Relaxed structures: AuSnSb

Films of AuSnSb with (001) faces were cut to different thicknesses. Each has the bulk's composition, and bare surfaces. Indices refer to the conventional cell of the ordered crystal (Pbca). The in-plane lattice was held at the bulk's, and all atoms relaxed.

AuSnSb (Pbca), relaxed in PBEsol (VASP):
{"group": "Pbca", "cell": {"a": 6.678, "b": 6.756, "c": 13.147}, "sites": [["Au", "8c", 0.0031, 0.1821, 0.129], ["Sb", "8c", 0.1243, 0.556, 0.1819], ["Sn", "8c", 0.1371, 0.1852, 0.9315]]}

The (001) surface of AuSnSb (Pbca), 6.6 Å film, relaxed in r2SCAN (VASP):
12
Lattice="6.7164 0 0 0 6.8112 0 0 0 17.7768" pbc="T T F"
Sb 0.859 0.99 6.831
Sb 2.499 4.396 6.831
Au 3.336 0.082 7.321
Au 0.022 3.488 7.321
Sn 4.349 2.465 7.889
Sn 5.726 5.87 7.889
Sn 0.991 0.941 9.888
Sn 2.368 4.346 9.888
Au 6.694 3.323 10.456
Au 3.381 6.729 10.456
Sb 4.217 2.416 10.946
Sb 5.857 5.821 10.946

The (001) surface of AuSnSb (Pbca), 6.6 Å film, relaxed in PBEsol (VASP):
12
Lattice="6.6764 0 0 0 6.7554 0 0 0 17.7768" pbc="T T F"
Sb 0.83 0.975 6.764
Sb 2.508 4.353 6.764
Au 3.271 0.088 7.389
Au 0.067 3.466 7.389
Sn 4.34 2.455 7.942
Sn 5.675 5.833 7.942
Sn 1.002 0.923 9.835
Sn 2.337 4.3 9.835
Au 6.61 3.289 10.388
Au 3.405 6.667 10.388
Sb 4.168 2.403 11.013
Sb 5.847 5.78 11.013

The (001) surface of AuSnSb (Pbca), 13.1 Å film, relaxed in r2SCAN (VASP):
24
Lattice="6.7164 0 0 0 6.8112 0 0 0 24.3466" pbc="T T F"
Sb 2.446 2.864 6.64
Sb 0.912 6.27 6.64
Au 0.039 1.896 7.384
Au 3.319 5.302 7.384
Sn 4.261 1.024 7.871
Sn 5.814 4.43 7.871
Sn 1.087 2.453 9.865
Sn 2.271 5.858 9.865
Au 3.483 1.391 10.579
Au 6.591 4.796 10.579
Sb 5.994 0.589 11.184
Sb 4.08 3.994 11.184
Sb 2.636 0.589 13.163
Sb 0.722 3.994 13.163
Au 0.125 1.391 13.767
Au 3.233 4.796 13.767
Sn 4.445 2.453 14.482
Sn 5.629 5.858 14.482
Sn 0.902 1.024 16.475
Sn 2.456 4.43 16.475
Au 3.397 1.896 16.963
Au 6.678 5.302 16.963
Sb 5.804 2.864 17.706
Sb 4.27 6.27 17.706

The (001) surface of AuSnSb (Pbca), 13.1 Å film, relaxed in PBEsol (VASP):
24
Lattice="6.6764 0 0 0 6.7554 0 0 0 24.3466" pbc="T T F"
Sb 2.418 2.819 6.724
Sb 0.92 6.197 6.724
Au 0.023 1.857 7.425
Au 3.315 5.235 7.425
Sn 4.246 0.986 7.942
Sn 5.769 4.363 7.942
Sn 1.154 2.483 9.851
Sn 2.184 5.861 9.851
Au 3.497 1.374 10.62
Au 6.517 4.752 10.62
Sb 6.008 0.615 11.179
Sb 4.007 3.992 11.179
Sb 2.669 0.615 13.167
Sb 0.669 3.992 13.167
Au 0.159 1.374 13.727
Au 3.179 4.752 13.727
Sn 4.492 2.483 14.495
Sn 5.522 5.861 14.495
Sn 0.908 0.986 16.405
Sn 2.43 4.363 16.405
Au 3.361 1.857 16.922
Au 6.654 5.235 16.922
Sb 5.756 2.819 17.622
Sb 4.259 6.197 17.622

The (001) surface of AuSnSb (Pbca), 19.7 Å film, relaxed in r2SCAN (VASP):
36
Lattice="6.7164 0 0 0 6.8112 0 0 0 30.9165" pbc="T T F"
Sb 2.45 2.941 6.548
Sb 0.908 6.347 6.548
Au 0.045 1.977 7.314
Au 3.313 5.383 7.314
Sn 4.255 1.107 7.815
Sn 5.819 4.513 7.815
Sn 1.048 2.362 9.836
Sn 2.31 5.767 9.836
Au 3.459 1.339 10.529
Au 6.616 4.745 10.529
Sb 5.95 0.506 11.18
Sb 4.125 3.912 11.18
Sb 2.562 0.429 13.073
Sb 0.797 3.835 13.073
Au 0.035 1.257 13.748
Au 3.323 4.663 13.748
Sn 4.299 2.19 14.552
Sn 5.775 5.596 14.552
Sn 0.941 1.215 16.365
Sn 2.417 4.621 16.365
Au 3.393 2.148 17.169
Au 6.681 5.554 17.169
Sb 5.92 2.976 17.843
Sb 4.155 6.382 17.843
Sb 2.591 2.899 19.736
Sb 0.767 6.305 19.736
Au 0.101 2.066 20.388
Au 3.258 5.472 20.388
Sn 4.406 1.044 21.08
Sn 5.669 4.449 21.08
Sn 0.897 2.299 23.102
Sn 2.461 5.704 23.102
Au 3.403 1.428 23.603
Au 6.671 4.834 23.603
Sb 5.809 0.464 24.368
Sb 4.266 3.87 24.368

The (001) surface of AuSnSb (Pbca), 19.7 Å film, relaxed in PBEsol (VASP):
36
Lattice="6.6764 0 0 0 6.7554 0 0 0 30.9165" pbc="T T F"
Sb 2.423 2.894 6.675
Sb 0.915 6.272 6.675
Au 0.03 1.936 7.388
Au 3.309 5.314 7.388
Sn 4.243 1.063 7.913
Sn 5.772 4.44 7.913
Sn 1.098 2.398 9.866
Sn 2.24 5.776 9.866
Au 3.464 1.344 10.598
Au 6.551 4.722 10.598
Sb 5.947 0.54 11.212
Sb 4.068 3.917 11.212
Sb 2.557 0.439 13.093
Sb 0.782 3.817 13.093
Au 0.049 1.261 13.757
Au 3.289 4.639 13.757
Sn 4.299 2.198 14.565
Sn 5.716 5.575 14.565
Sn 0.961 1.18 16.352
Sn 2.377 4.558 16.352
Au 3.388 2.117 17.159
Au 6.627 5.494 17.159
Sb 5.895 2.939 17.823
Sb 4.12 6.316 17.823
Sb 2.609 2.838 19.704
Sb 0.73 6.216 19.704
Au 0.126 2.034 20.318
Au 3.213 5.411 20.318
Sn 4.436 0.98 21.05
Sn 5.579 4.357 21.05
Sn 0.905 2.315 23.004
Sn 2.434 5.693 23.004
Au 3.368 1.442 23.529
Au 6.647 4.819 23.529
Sb 5.761 0.483 24.241
Sb 4.254 3.861 24.241
